Relaxed surfaces of Rh3Zr2Mg5 (P4/mmm)

Miller indices refer to the conventional cell with roughly a = 3.3 Å, c = 17.5 Å. A slab's termination, or an adsorbate's site, needn't be the most stable one. Unless it was free, the lattice is the bulk crystal's, which may come from another functional.

A (001) slab (5 Mg, 3 Rh and 2 Zr atoms), relaxed in r2SCAN with the first 5 atoms held:
10
Lattice="3.2469 0 0 0 3.2469 0 0 0 30.9707" pbc="T T F"
Mg 1.623 1.623 11.719
Mg 0 0 13.842
Rh 1.623 1.623 15.458
Zr 0 0 16.963
Rh 1.623 1.623 18.656
Mg 1.623 1.623 7.523
Mg 0 0 9.628
Zr 0 0 20.32
Rh 1.623 1.623 21.824
Mg 0 0 23.369

A (001) slab (5 Mg, 3 Rh and 2 Zr atoms), relaxed in r2SCAN with the first 5 atoms held:
10
Lattice="3.2469 0 0 0 3.2469 0 0 0 30.983" pbc="T T F"
Mg 0 0 11.732
Rh 1.623 1.623 13.348
Zr 0 0 14.853
Rh 1.623 1.623 16.546
Zr 0 0 18.24
Mg 0 0 7.583
Mg 1.623 1.623 9.65
Rh 1.623 1.623 19.73
Mg 0 0 21.336
Mg 1.623 1.623 23.393
